Relaxed structures: C2/m Sr2Ru3O10(110) on P-4m2 InGaSb2(100) [zincblende (110)]

3 cells of Sr2Ru3O10(110) on 4 of InGaSb2(100), with [1-12] along [011]; the film is strained by +0.2% and −4.1% in the plane and +2.5% along its normal. The learned potential PET-MAD placed the film on the substrate, for up to three pairs of terminations. DFT then relaxed up to 6 Å on each side of the interface, with the rest of the substrate held and the rest of the film rigid, and the same atoms of each slab alone.

The interface (20 Ga, 20 In, 90 O, 27 Ru, 40 Sb and 18 Sr atoms), relaxed in r2SCAN+rVV10:
215
Lattice="4.4447 6.3882 0 -13.3339 6.3882 0 0 0 50.4" pbc="T T F"
Sb -0.003 1.559 6.973
Sb -8.892 7.947 6.973
Sb -4.447 7.947 6.973
Sb -0.003 7.947 6.973
Ga -2.225 2.757 7.833
Ga -11.115 9.146 7.833
Ga -6.67 9.146 7.833
Ga -2.225 9.146 7.833
In 0.003 0.08 9.405
In -8.887 6.468 9.405
In -4.442 6.468 9.405
In 0.003 6.468 9.405
Sb -6.668 4.735 9.566
Sb -2.223 4.736 9.566
Sb 2.222 4.736 9.566
Sb -6.668 11.124 9.566
Sb 0 1.708 11.733
Ga -6.667 3.194 11.733
Ga -2.222 3.194 11.733
Ga 2.222 3.194 11.733
Sb -8.889 8.096 11.733
Sb -4.445 8.096 11.733
Sb 0 8.096 11.733
Ga -6.667 9.582 11.733
In 0 0 13.956
Sb -6.667 4.681 13.956
Sb -2.222 4.681 13.956
Sb 2.222 4.681 13.956
In -8.889 6.388 13.956
In -4.445 6.388 13.956
In 0 6.388 13.956
Sb -6.667 11.069 13.956
Sb 0 1.708 16.178
Ga -6.667 3.194 16.178
Ga -2.222 3.194 16.178
Ga 2.222 3.194 16.178
Sb -8.889 8.096 16.178
Sb -4.445 8.096 16.178
Sb 0 8.096 16.178
Ga -6.667 9.582 16.178
In 0 0 18.4
Sb -6.667 4.681 18.4
Sb -2.222 4.681 18.4
Sb 2.222 4.681 18.4
In -8.889 6.388 18.4
In -4.445 6.388 18.4
In 0 6.388 18.4
Sb -6.667 11.069 18.4
Sb 0 1.708 20.623
Ga -6.667 3.194 20.623
Ga -2.222 3.194 20.623
Ga 2.222 3.194 20.623
Sb -8.889 8.096 20.623
Sb -4.445 8.096 20.623
Sb 0 8.096 20.623
Ga -6.667 9.582 20.623
Sb -6.741 11.257 22.629
Sb -2.255 4.629 22.832
Sb -6.611 4.754 22.785
Sb 2.229 4.597 22.851
In 0.004 6.298 22.852
In -8.88 6.419 22.876
In -0.131 0.13 23.009
In -4.392 6.49 22.962
Ga -6.694 9.698 24.681
Ga -2.154 3.118 25.033
Ga -6.443 3.325 24.997
Ga -11.18 9.384 25.012
Sb 0.059 8.015 25.141
Sb -8.808 8.16 25.056
Sb -4.347 8.419 25.122
Sb -0.043 1.539 25.491
Sb -2.742 5.303 26.491
Sb 2.038 5.028 26.719
Sb -6.362 11.289 26.693
Sb -5.574 4.972 26.891
In -8.734 6.694 27.491
In -5.545 7.793 27.611
In -0.046 7.063 27.859
In -12.679 6.123 28.214
O -9.921 11.204 28.198
O -2.578 4.712 28.351
O -7.396 7.922 28.429
O -8.189 4.895 28.454
O -4.037 2.681 29.166
O -10.157 6.695 29.236
O -4.994 9.152 29.246
O -4.468 6.712 29.284
O 1.549 6.694 29.261
O -11.109 9.139 29.291
Sr -1.484 2.635 29.367
Ru 1.734 4.622 29.414
Ru -4.302 4.67 29.364
Sr -2.523 9.066 29.376
Ru -5.4 11.068 29.391
O -1.109 7.051 29.658
O 0.242 0.916 29.776
O -7.283 11.01 29.759
O -0.047 4.406 29.933
Sr -8.735 9.253 29.882
O -6.076 4.71 30.092
Ru -11.243 7.75 30.586
Ru 0.507 7.746 30.655
Ru -5.027 7.832 30.712
O -3.231 4.604 31.026
O 2.744 4.729 31.058
O -9.1 4.707 31.185
O -6.495 8.733 31.414
O -2.337 1.809 31.507
O -3.525 8.313 31.54
O -5.036 2.509 31.614
O -9.67 8 31.63
O 1.119 2.505 31.689
Ru 0.861 4.403 31.707
Ru -5.048 4.476 31.708
O -11.493 6.263 31.747
Ru -6.526 10.847 31.654
O 0.446 6.27 31.81
O -5.224 6.404 31.985
Sr 3.882 6.511 32.325
Sr -2.054 6.317 32.362
Sr -7.881 6.47 32.418
O -0.836 4.115 32.595
O -6.729 4.225 32.619
O -8.219 10.505 32.556
O -6.011 10.714 33.494
O -4.502 4.346 33.564
O 1.398 4.392 33.553
Sr -3.419 1.959 33.893
Sr -10.826 8.347 33.893
Sr -4.9 8.347 33.893
O 0.044 2.222 34.295
O -7.363 8.611 34.295
O -1.437 8.611 34.295
Ru -6.22 4.15 34.446
Ru -0.294 4.15 34.446
O -12.397 6.099 34.425
O -6.471 6.099 34.425
O -0.545 6.099 34.425
Ru -7.702 10.538 34.446
O -9.061 6.703 34.728
O -3.134 6.703 34.728
O 2.792 6.703 34.728
O -2.128 3.803 34.949
O -9.536 10.191 34.949
O -3.609 10.191 34.949
Ru -0.126 0.814 35.596
Ru -7.534 7.202 35.596
Ru -1.608 7.202 35.596
O -5.528 4.215 36.25
O 0.398 4.215 36.25
O -7.01 10.603 36.25
O -11.941 7.709 36.471
O -6.015 7.709 36.471
O -0.088 7.709 36.471
O -1.18 1.917 36.777
Ru -7.361 3.869 36.751
Ru -1.434 3.869 36.751
O -8.588 8.306 36.777
O -2.662 8.306 36.777
Ru -8.842 10.258 36.751
O -7.714 5.791 36.893
O -1.788 5.791 36.893
O -9.196 12.179 36.893
Sr -10.17 6.071 37.303
Sr -4.243 6.071 37.303
Sr 1.683 6.071 37.303
O -3.139 3.644 37.629
O -10.546 10.033 37.629
O -4.62 10.033 37.629
O -6.887 3.846 38.636
O -0.961 3.846 38.636
O -8.368 10.234 38.636
Sr 0.186 1.519 38.809
Sr -7.222 7.907 38.809
Sr -1.296 7.907 38.809
O -2.334 1.687 39.346
O -9.742 8.075 39.346
O -3.816 8.075 39.346
Ru -2.668 3.518 39.438
Ru -10.076 9.906 39.438
Ru -4.15 9.906 39.438
O -8.754 5.435 39.648
O -2.828 5.435 39.648
O 3.098 5.435 39.648
O -11.318 6.236 39.647
O -5.391 6.236 39.647
O 0.535 6.236 39.647
O -4.529 3.206 40.151
O 1.397 3.206 40.151
O -6.011 9.594 40.151
Ru -9.867 6.587 40.759
Ru -3.941 6.587 40.759
Ru 1.985 6.587 40.759
O -0.936 0.949 41.29
O -8.344 7.337 41.29
O -2.418 7.337 41.29
O -2.185 3.477 41.446
O -9.593 9.865 41.446
O -3.667 9.865 41.446
Sr -6.739 5.45 41.559
Sr -0.812 5.45 41.559
Sr -8.22 11.838 41.559
Ru -3.974 3.126 41.941
Ru 1.952 3.126 41.941
O -11.074 7.629 41.882
O -5.148 7.629 41.882
O 0.778 7.629 41.882
Ru -5.456 9.514 41.941
O -10.208 5.192 41.958
O -4.282 5.192 41.958
O 1.645 5.192 41.958
O -4.857 3.166 43.371
O 1.069 3.166 43.371
O -6.339 9.554 43.371

The strained slab of C2/m Sr2Ru3O10(110) alone (90 O, 27 Ru and 18 Sr atoms), relaxed in r2SCAN+rVV10:
135
Lattice="4.4447 6.3882 0 -13.3339 6.3882 0 0 0 28.8" pbc="T T F"
O -8.558 4.874 6.831
O -2.632 4.877 6.829
O 3.296 4.876 6.831
O -3.421 2.793 8.061
O -10.83 9.18 8.06
O -4.905 9.18 8.061
Ru -9.605 4.795 8.155
Ru -3.678 4.795 8.155
Ru 2.248 4.795 8.155
O -10.004 6.682 8.152
O -4.079 6.683 8.152
O 1.848 6.683 8.152
Sr -0.973 2.559 8.403
Sr -8.381 8.947 8.4
Sr -2.456 8.948 8.402
O -5.499 4.493 8.552
O 0.427 4.494 8.552
O -6.982 10.882 8.553
O -12.73 7.114 8.706
O -6.805 7.113 8.706
O -0.878 7.116 8.705
Ru -11.14 7.736 9.235
Ru -5.215 7.736 9.235
Ru 0.712 7.736 9.234
O -8.975 4.75 9.922
O -3.049 4.751 9.922
O 2.877 4.751 9.922
O -2.268 1.785 10.355
O -4.821 2.53 10.401
O 1.105 2.53 10.401
O -9.675 8.175 10.354
O -3.75 8.173 10.355
O -6.302 8.918 10.401
Ru -4.929 4.447 10.551
Ru 0.997 4.447 10.551
O -11.25 6.289 10.602
O -5.326 6.287 10.6
O 0.6 6.288 10.6
Ru -6.411 10.835 10.551
Sr -7.807 6.536 11.186
Sr -1.88 6.537 11.186
Sr 4.047 6.537 11.186
O -6.651 4.172 11.38
O -0.724 4.173 11.381
O -8.132 10.561 11.38
O -4.482 4.394 12.373
O 1.444 4.394 12.373
O -5.964 10.782 12.373
Sr -3.395 1.963 12.695
Sr -10.803 8.351 12.695
Sr -4.876 8.351 12.695
O 0.068 2.227 13.098
O -7.34 8.615 13.098
O -1.413 8.615 13.098
Ru -6.196 4.154 13.248
Ru -0.27 4.154 13.248
O -12.373 6.104 13.227
O -6.447 6.103 13.227
O -0.521 6.104 13.227
Ru -7.678 10.542 13.248
O -9.037 6.707 13.53
O -3.111 6.707 13.53
O 2.816 6.707 13.53
O -2.104 3.807 13.751
O -9.512 10.195 13.751
O -3.586 10.195 13.751
Ru -0.103 0.818 14.399
Ru -7.51 7.206 14.399
Ru -1.584 7.206 14.399
O -5.504 4.219 15.052
O 0.422 4.219 15.052
O -6.986 10.607 15.052
O -11.917 7.713 15.273
O -5.991 7.713 15.273
O -0.065 7.713 15.273
O -1.157 1.922 15.58
Ru -7.337 3.873 15.553
Ru -1.411 3.873 15.553
O -8.564 8.31 15.58
O -2.638 8.31 15.58
Ru -8.818 10.262 15.553
O -7.69 5.795 15.695
O -1.764 5.795 15.695
O -9.172 12.183 15.695
Sr -10.146 6.075 16.106
Sr -4.22 6.075 16.106
Sr 1.707 6.075 16.106
O -3.115 3.649 16.431
O -10.523 10.037 16.431
O -4.596 10.037 16.431
O -6.863 3.85 17.439
O -0.937 3.85 17.439
O -8.345 10.238 17.439
Sr 0.21 1.523 17.612
Sr -7.198 7.912 17.612
Sr -1.272 7.912 17.612
O -2.31 1.691 18.148
O -9.718 8.079 18.148
O -3.792 8.079 18.148
Ru -2.645 3.522 18.24
Ru -10.052 9.91 18.24
Ru -4.126 9.91 18.24
O -11.294 6.24 18.449
O -5.368 6.24 18.449
O 0.558 6.24 18.449
O -8.731 5.439 18.451
O -2.804 5.439 18.451
O 3.122 5.439 18.451
O -4.506 3.211 18.953
O 1.421 3.211 18.953
O -5.987 9.599 18.953
Ru -9.843 6.591 19.561
Ru -3.917 6.591 19.561
Ru 2.009 6.591 19.561
O -0.912 0.953 20.092
O -8.32 7.341 20.092
O -2.394 7.341 20.092
O -2.161 3.481 20.248
O -9.569 9.869 20.248
O -3.643 9.869 20.248
Sr -6.715 5.454 20.361
Sr -0.789 5.454 20.361
Sr -8.196 11.843 20.361
Ru -3.951 3.13 20.743
Ru 1.976 3.13 20.743
O -11.051 7.633 20.684
O -5.124 7.633 20.684
O 0.802 7.633 20.684
Ru -5.432 9.518 20.743
O -10.184 5.196 20.761
O -4.258 5.196 20.761
O 1.668 5.196 20.761
O -4.833 3.17 22.173
O 1.093 3.17 22.173
O -6.315 9.558 22.173

The interface (20 Ga, 20 In, 90 O, 27 Ru, 40 Sb and 18 Sr atoms), relaxed in r2SCAN+rVV10:
215
Lattice="4.4447 6.3882 0 -13.3339 6.3882 0 0 0 50.4" pbc="T T F"
Sb -6.674 4.46 7.097
Sb -2.229 4.46 7.097
Sb 2.215 4.46 7.097
Sb -6.674 10.848 7.097
In -8.896 5.939 7.848
In -4.452 5.939 7.848
In -0.007 5.939 7.848
In -8.896 12.327 7.848
Sb 0.003 1.752 9.54
Ga -6.662 3.246 9.48
Ga -2.217 3.246 9.48
Ga 2.228 3.246 9.48
Sb -8.886 8.14 9.54
Sb -4.441 8.14 9.54
Sb 0.003 8.14 9.54
Ga -6.662 9.634 9.48
In 0 0 11.757
Sb -6.667 4.681 11.757
Sb -2.222 4.681 11.757
Sb 2.222 4.681 11.757
In -8.889 6.388 11.757
In -4.445 6.388 11.757
In 0 6.388 11.757
Sb -6.667 11.069 11.757
Sb 0 1.708 13.979
Ga -6.667 3.194 13.979
Ga -2.222 3.194 13.979
Ga 2.222 3.194 13.979
Sb -8.889 8.096 13.979
Sb -4.445 8.096 13.979
Sb 0 8.096 13.979
Ga -6.667 9.582 13.979
In 0 0 16.202
Sb -6.667 4.681 16.202
Sb -2.222 4.681 16.202
Sb 2.222 4.681 16.202
In -8.889 6.388 16.202
In -4.445 6.388 16.202
In 0 6.388 16.202
Sb -6.667 11.069 16.202
Sb 0 1.708 18.424
Ga -6.667 3.194 18.424
Ga -2.222 3.194 18.424
Ga 2.222 3.194 18.424
Sb -8.889 8.096 18.424
Sb -4.445 8.096 18.424
Sb 0 8.096 18.424
Ga -6.667 9.582 18.424
In 0 0 20.646
Sb -6.667 4.681 20.646
Sb -2.222 4.681 20.646
Sb 2.222 4.681 20.646
In -8.889 6.388 20.646
In -4.445 6.388 20.646
In 0 6.388 20.646
Sb -6.667 11.069 20.646
Sb 0.037 1.763 22.786
Sb -8.965 8.172 22.817
Sb -4.524 8.159 22.766
Ga -2.196 3.179 22.868
Sb -0.026 8.117 22.917
Ga -2.268 9.575 22.875
Ga -6.748 9.669 22.947
Ga 2.192 3.332 22.973
In -4.519 6.112 24.62
In -9.165 6.26 24.843
In -13.178 6.373 24.913
Sb -6.852 4.726 25.055
Sb -2.186 4.67 25.093
Sb 2.2 4.98 25.244
In -0.105 6.632 25.336
Sb -6.764 10.816 25.345
Sb 0.579 2.087 26.758
Sb -4.019 7.596 26.858
Sb -9.125 8.106 27.027
Ga -1.861 3.084 27.311
Ga -2.465 9.541 27.254
Ga -10.57 10.346 27.725
Sb -4.477 2.175 27.837
O -7.354 7.61 28.078
O 0.37 0.845 28.286
O -1.06 7.039 28.495
Ga -5.736 8.42 28.543
O 3.544 5.241 29.016
O -1.524 2.861 29.194
O 1.802 3.466 29.242
O -2.583 5.206 29.164
O -8.343 5.375 29.227
O -2.99 9.281 29.164
Ru -2.885 7.152 29.322
Sr -7.384 11.541 29.288
Ru -1.187 0.823 29.368
O -8.86 9.23 29.422
O 1.404 6.99 29.517
Ru -8.871 7.233 29.457
O -4.38 3.162 29.56
Sr -5.851 5.074 29.623
Sr -0.028 5.12 29.715
O -5.856 9.78 29.687
O -4.823 7.153 29.761
O -10.685 7.082 29.953
Ru -2.732 3.875 30.494
Ru -9.991 10.26 30.524
Ru -4.053 10.374 30.531
O -0.555 0.889 31.087
O -2.075 7.153 31.104
O -7.91 7.273 31.187
O -6.955 4.324 31.541
O -3.895 5.019 31.467
O 2.093 4.997 31.451
O -8.542 10.928 31.472
O -2.923 2.378 31.608
O -1.207 4.238 31.573
O -9.62 5.053 31.597
Ru -3.938 7.002 31.606
Ru 1.987 6.95 31.593
Ru -9.788 7.008 31.687
O -4.244 8.883 31.716
O -10.202 8.893 31.787
Sr -6.739 9.166 32.264
Sr 0.624 2.651 32.382
Sr -0.93 8.93 32.352
O -11.514 6.746 32.531
O 0.304 6.673 32.485
O -5.6 6.76 32.51
O 2.52 6.938 33.42
O -3.389 6.94 33.452
O -9.313 6.963 33.542
Sr -8.222 4.551 33.819
Sr -2.296 4.551 33.819
Sr -9.704 10.939 33.819
O -4.759 4.815 34.222
O 1.167 4.815 34.222
O -6.241 11.203 34.222
O -3.867 2.303 34.352
Ru -11.023 6.742 34.372
Ru -5.097 6.742 34.372
Ru 0.829 6.742 34.372
O -11.274 8.691 34.352
O -5.348 8.691 34.352
O -0.53 2.907 34.654
O -7.938 9.295 34.654
O -2.012 9.295 34.654
O -12.857 6.395 34.875
O -6.931 6.395 34.875
O -1.005 6.395 34.875
Ru -4.93 3.406 35.523
Ru 0.996 3.406 35.523
Ru -6.411 9.794 35.523
O -10.332 6.807 36.177
O -4.405 6.807 36.177
O 1.521 6.807 36.177
O -3.41 3.913 36.397
O 2.516 3.913 36.397
O -4.892 10.301 36.397
O -5.984 4.51 36.704
O -0.058 4.51 36.704
Ru -12.164 6.461 36.677
Ru -6.238 6.461 36.677
Ru -0.312 6.461 36.677
O -7.465 10.898 36.704
O 0.816 1.995 36.82
O -6.591 8.383 36.82
O -0.665 8.383 36.82
Sr -1.639 2.275 37.23
Sr -9.047 8.663 37.23
Sr -3.121 8.663 37.23
O -7.942 6.237 37.555
O -2.016 6.237 37.555
O 3.91 6.237 37.555
O -11.69 6.438 38.563
O -5.764 6.438 38.563
O 0.162 6.438 38.563
Sr -4.617 4.111 38.736
Sr 1.309 4.111 38.736
Sr -6.099 10.499 38.736
O -7.138 4.279 39.272
O -1.211 4.279 39.272
O -8.619 10.667 39.272
Ru -7.472 6.11 39.364
Ru -1.546 6.11 39.364
Ru -8.953 12.498 39.364
O -0.224 1.639 39.575
O -2.787 2.44 39.573
O -7.632 8.027 39.575
O -1.705 8.027 39.575
O -10.195 8.828 39.573
O -4.269 8.828 39.573
O -9.333 5.798 40.078
O -3.406 5.798 40.078
O 2.52 5.798 40.078
Ru -1.337 2.791 40.686
Ru -8.744 9.179 40.686
Ru -2.818 9.179 40.686
O -5.739 3.541 41.216
O 0.187 3.541 41.216
O -7.221 9.929 41.216
O -6.989 6.069 41.373
O -1.062 6.069 41.373
O -8.47 12.457 41.373
Sr -11.542 8.042 41.486
Sr -5.616 8.042 41.486
Sr 0.311 8.042 41.486
O -2.544 3.833 41.808
O -9.952 10.222 41.808
O -4.025 10.222 41.808
O -1.677 1.396 41.885
Ru -8.778 5.718 41.867
Ru -2.852 5.718 41.867
Ru 3.075 5.718 41.867
O -9.085 7.784 41.885
O -3.159 7.784 41.885
O -9.66 5.758 43.298
O -3.734 5.758 43.298
O 2.192 5.758 43.298
